Relaxed surfaces of HgCd3Se4 (P-4m2)

Miller indices refer to the conventional cell with roughly a = 4.3 Å, c = 12.2 Å. A slab's termination, or an adsorbate's site, needn't be the most stable one. Unless it was free, the lattice is the bulk crystal's, which may come from another functional.

A (100) slab (9 Cd, 3 Hg and 12 Se atoms), relaxed in r2SCAN+rVV10 with the first 8 atoms held:
24
Lattice="4.3254 0 0 0 12.2082 0 0 0 25.1934" pbc="T T F"
Hg 0 0 11.515
Se 2.163 1.551 11.515
Cd 0 6.104 11.515
Se 2.163 7.624 11.515
Cd 2.163 3.065 13.678
Se 0 4.584 13.678
Cd 2.163 9.143 13.678
Se 0 10.657 13.678
Se 2.163 1.631 7.013
Se 2.163 7.716 7.002
Cd 0 6.504 7.711
Hg 0 0.417 7.756
Cd 2.163 2.989 9.265
Cd 2.163 9.065 9.253
Se 0 4.526 9.392
Se 0 10.596 9.395
Se 2.163 1.466 15.784
Se 2.163 7.582 15.813
Cd 0 6.034 15.932
Hg 0 12.079 15.977
Cd 2.163 3.444 17.46
Cd 2.163 9.555 17.493
Se 0 4.665 18.169
Se 0 10.758 18.246

A (114) slab (15 Cd, 5 Hg and 20 Se atoms), relaxed in r2SCAN+rVV10:
40
Lattice="6.117 0 0 0 17.2832 0 0 0 23.0566" pbc="T T F"
Se 4.613 6.465 6.948
Se 4.554 2.155 7.036
Se 4.542 10.803 7.026
Se 4.536 15.104 7.032
Cd 5.805 4.3 7.732
Hg 5.791 8.654 7.734
Cd 5.777 12.958 7.738
Cd 5.759 17.265 7.727
Hg 3.298 6.464 9.202
Cd 3.171 2.143 9.272
Cd 3.191 10.772 9.283
Cd 3.191 15.1 9.288
Se 1.671 4.32 9.39
Se 1.67 8.605 9.409
Se 1.65 12.937 9.395
Se 1.642 17.258 9.379
Se 4.644 2.114 11.512
Hg 0.075 4.293 11.528
Se 4.644 6.473 11.544
Cd 0.1 8.611 11.53
Se 4.659 10.772 11.526
Cd 0.089 12.935 11.528
Se 4.659 15.098 11.531
Cd 0.1 17.259 11.527
Se 1.67 17.265 13.647
Se 1.671 4.266 13.667
Se 1.642 8.612 13.677
Se 1.65 12.933 13.662
Cd 3.171 6.444 13.785
Cd 3.191 10.77 13.768
Cd 3.191 15.098 13.774
Hg 3.298 2.123 13.855
Cd 5.805 4.287 15.324
Cd 5.759 8.605 15.33
Cd 5.777 12.912 15.319
Hg 5.791 17.216 15.323
Se 4.554 6.432 16.021
Se 4.536 10.766 16.025
Se 4.542 15.067 16.031
Se 4.613 2.122 16.109

A (113) slab (30 Cd, 10 Hg and 40 Se atoms), relaxed in r2SCAN+rVV10 with the first 30 atoms held:
80
Lattice="12.234 0 0 3.0585 15.2718 0 0 0 26.6047" pbc="T T F"
Cd 3.059 3.042 11.148
Cd 9.176 3.042 11.148
Se 1.529 0.908 11.458
Se 7.646 0.908 11.458
Cd 6.117 14.047 11.767
Cd 12.234 14.047 11.767
Se 4.588 11.918 12.08
Se 10.705 11.918 12.08
Hg 6.117 9.759 12.371
Hg 12.234 9.759 12.371
Se 4.588 7.601 12.661
Se 10.705 7.601 12.661
Cd 6.117 5.472 12.974
Cd 12.234 5.472 12.974
Se 4.588 3.338 13.284
Se 10.705 3.338 13.284
Cd 6.117 1.204 13.593
Cd 12.234 1.204 13.593
Se 7.646 14.343 13.903
Se 13.763 14.343 13.903
Cd 3.059 12.209 14.212
Cd 9.176 12.209 14.212
Se 7.646 10.08 14.525
Se 13.763 10.08 14.525
Hg 3.059 7.922 14.816
Hg 9.176 7.922 14.816
Se 1.529 5.763 15.106
Se 7.646 5.763 15.106
Cd 3.059 3.634 15.419
Cd 9.176 3.634 15.419
Se 1.858 0.631 7.133
Se 4.259 11.076 7.525
Hg 4.866 13.505 7.471
Se 10.55 11.257 7.643
Se 10.486 6.995 8.2
Se 4.463 7.079 8.234
Hg 12.303 12.719 8.503
Cd 11.739 9.154 8.675
Cd 5.751 9.258 8.692
Se 4.388 2.847 8.864
Se 10.5 2.755 8.892
Cd 0.258 1.095 9.073
Cd 5.669 5.031 9.243
Cd 11.726 4.973 9.22
Se 7.435 13.819 9.467
Cd 5.593 0.81 9.82
Se 13.998 13.977 9.755
Hg 3.208 11.643 9.864
Hg 9.116 11.94 9.926
Se 13.78 9.507 10.233
Se 7.747 9.571 10.269
Cd 3.083 7.334 10.455
Cd 9.19 7.346 10.468
Se 1.526 5.214 10.838
Se 7.677 5.216 10.864
Se 1.585 1.429 15.698
Se 7.627 1.48 15.733
Cd 6.157 14.545 16.121
Cd 12.265 14.667 16.101
Se 4.603 12.378 16.35
Se 10.739 12.492 16.323
Cd 6.171 10.188 16.707
Cd 12.235 10.347 16.689
Hg 11.733 5.76 16.759
Se 4.785 7.912 16.881
Se 10.745 8.209 16.981
Cd 11.823 1.705 17.299
Cd 5.595 1.594 17.367
Se 4.375 3.831 17.683
Se 10.457 3.83 17.757
Hg 6.458 5.322 17.777
Cd 8.715 12.609 17.946
Cd 2.597 12.85 17.932
Cd 3.112 9.277 18.049
Se 7.47 14.821 18.373
Se 13.577 15.011 18.36
Cd 8.59 8.286 18.578
Se 7.484 10.588 18.936
Se 13.611 10.761 18.956
Se 8 6.072 19.568

A (113) slab (30 Cd, 10 Hg and 40 Se atoms), relaxed in r2SCAN+rVV10 with the first 30 atoms held:
80
Lattice="12.234 0 0 3.0585 15.2718 0 0 0 26.6047" pbc="T T F"
Se 4.588 2.746 11.167
Se 10.705 2.746 11.167
Cd 6.117 0.612 11.476
Cd 12.234 0.612 11.476
Se 7.646 13.755 11.789
Se 13.763 13.755 11.789
Hg 3.059 11.597 12.08
Hg 9.176 11.597 12.08
Se 7.646 9.438 12.371
Se 13.763 9.438 12.371
Cd 3.059 7.309 12.683
Cd 9.176 7.309 12.683
Se 1.529 5.176 12.993
Se 7.646 5.176 12.993
Cd 3.059 3.042 13.302
Cd 9.176 3.042 13.302
Se 1.529 0.908 13.612
Se 7.646 0.908 13.612
Cd 6.117 14.047 13.921
Cd 12.234 14.047 13.921
Se 4.588 11.918 14.234
Se 10.705 11.918 14.234
Hg 6.117 9.759 14.525
Hg 12.234 9.759 14.525
Se 4.588 7.601 14.816
Se 10.705 7.601 14.816
Cd 6.117 5.472 15.128
Cd 12.234 5.472 15.128
Se 4.588 3.338 15.438
Se 10.705 3.338 15.438
Se 7.542 12.97 6.985
Se 13.644 13.055 7.428
Se 13.56 8.851 7.939
Se 7.457 8.742 7.955
Cd 8.707 10.994 8.114
Hg 3.208 14.456 8.297
Se 1.285 4.705 8.477
Cd 2.664 10.958 8.484
Se 7.498 4.567 8.559
Cd 8.729 6.791 8.998
Cd 2.617 6.887 8.963
Se 7.381 0.324 9.177
Hg 7.1 13.506 9.322
Cd 2.65 2.84 9.452
Se 1.898 0.329 9.597
Cd 8.662 2.51 9.553
Hg 12.104 13.659 9.637
Se 10.661 11.341 9.879
Se 4.685 11.505 9.97
Cd 12.224 9.245 10.182
Cd 6.107 9.29 10.151
Se 4.624 7.063 10.574
Se 10.752 7.05 10.609
Cd 6.15 4.89 10.784
Cd 12.256 4.884 10.799
Cd 6.119 1.177 15.802
Cd 12.286 1.216 15.824
Se 7.707 14.252 15.994
Se 13.787 14.345 16.032
Cd 3.051 12.159 16.42
Cd 9.165 12.018 16.455
Se 7.731 9.824 16.648
Se 13.737 10.035 16.713
Se 8.004 5.768 17.014
Hg 2.929 7.703 16.966
Cd 8.755 3.255 17.142
Cd 2.554 3.571 17.061
Hg 10.162 7.823 17.289
Se 1.271 5.759 17.426
Cd 11.768 14.481 17.641
Cd 5.694 14.552 17.605
Se 7.383 1.4 18.118
Se 1.403 1.5 18.053
Cd 5.713 10.445 18.112
Hg 6.26 6.934 18.305
Cd 11.791 10.313 18.487
Se 4.413 12.575 18.644
Se 10.49 12.54 18.671
Se 4.462 8.34 19.169
Se 10.64 8.335 19.625

A (201) slab (15 Cd, 5 Hg and 20 Se atoms), relaxed in r2SCAN+rVV10 with the first 16 atoms held:
40
Lattice="4.3254 0 0 0 24.7965 0 0 0 24.7572" pbc="T T F"
Cd 0 18.032 10.384
Se 2.163 19.528 10.649
Cd 2.163 8.626 10.914
Se 0 10.117 11.179
Hg 0 24.042 11.449
Se 2.163 0.772 11.72
Cd 2.163 14.662 11.984
Se 0 16.158 12.249
Cd 0 5.256 12.514
Se 2.163 6.752 12.779
Cd 2.163 20.647 13.044
Se 0 22.138 13.308
Hg 0 11.267 13.579
Se 2.163 12.793 13.849
Cd 2.163 1.886 14.113
Se 0 3.382 14.378
Se 2.163 1.878 7.295
Hg 0 0.618 7.751
Se 0 17.279 7.823
Cd 2.163 15.998 8.258
Se 2.163 7.774 8.401
Se 0 22.99 8.803
Cd 0 6.446 8.865
Se 2.163 13.661 9.429
Cd 2.163 21.739 9.408
Cd 2.163 2.665 9.864
Hg 0 12.247 9.856
Se 0 4.157 10.092
Cd 0 17.219 14.781
Se 2.163 18.717 14.826
Cd 2.163 8.099 15.218
Se 0 9.56 15.503
Cd 2.163 14.429 15.863
Hg 0 23.585 15.955
Se 2.163 0.213 16.089
Cd 0 5.188 16.28
Se 0 15.501 16.75
Cd 2.163 20.532 16.734
Se 2.163 6.25 17.127
Se 0 21.517 17.648
